Relaxed crystal structures

K4NiPd3F12 (Im-3m), relaxed in r2SCAN+U:
{"group": "Im-3m", "cell": {"a": 8.419}, "sites": [["K", "8c", 0.25, 0.25, 0.25], ["Ni", "2a", 0, 0, 0], ["Pd", "6b", 0, 0.5, 0.5], ["F", "12e", 0.2395, 0, 0], ["F", "12d", 0.25, 0, 0.5]]}

Rb3NiPd2F9 (P-3m1), relaxed in r2SCAN+U:
{"group": "P-3m1", "cell": {"a": 5.967, "c": 7.32}, "sites": [["Rb", "1b", 0, 0, 0.5], ["Rb", "2d", "1/3", "2/3", 0.8339], ["Ni", "1a", 0, 0, 0], ["Pd", "2d", "1/3", "2/3", 0.3251], ["F", "3f", 0.5, 0, 0.5], ["F", "6i", 0.1591, 0.8409, 0.1574]]}

K3NiPd2F9 (P-3m1), relaxed in r2SCAN+U:
{"group": "P-3m1", "cell": {"a": 5.903, "c": 7.253}, "sites": [["K", "1b", 0, 0, 0.5], ["K", "2d", "1/3", "2/3", 0.8354], ["Ni", "1a", 0, 0, 0], ["Pd", "2d", "1/3", "2/3", 0.3248], ["F", "3f", 0.5, 0, 0.5], ["F", "6i", 0.1593, 0.8407, 0.157]]}

Rb4NiPd3F12 (R-3m), relaxed in r2SCAN+U:
{"group": "R-3m", "cell": {"a": 5.993, "c": 29.422}, "sites": [["Rb", "6c", 0, 0, 0.1242], ["Rb", "6c", 0, 0, 0.3743], ["Ni", "3a", 0, 0, 0], ["Pd", "3b", 0, 0, 0.5], ["Pd", "6c", 0, 0, 0.2529], ["F", "18h", 0.8414, 0.1586, 0.0391], ["F", "18h", 0.5005, 0.4995, 0.1239]]}

Rb3NiPd2F9 (P-3m1), relaxed in PBE+U:
{"group": "P-3m1", "cell": {"a": 6.069, "c": 7.437}, "sites": [["Rb", "1b", 0, 0, 0.5], ["Rb", "2d", "1/3", "2/3", 0.8362], ["Ni", "1a", 0, 0, 0], ["Pd", "2d", "1/3", "2/3", 0.3284], ["F", "3f", 0.5, 0, 0.5], ["F", "6i", 0.1596, 0.8404, 0.1591]]}
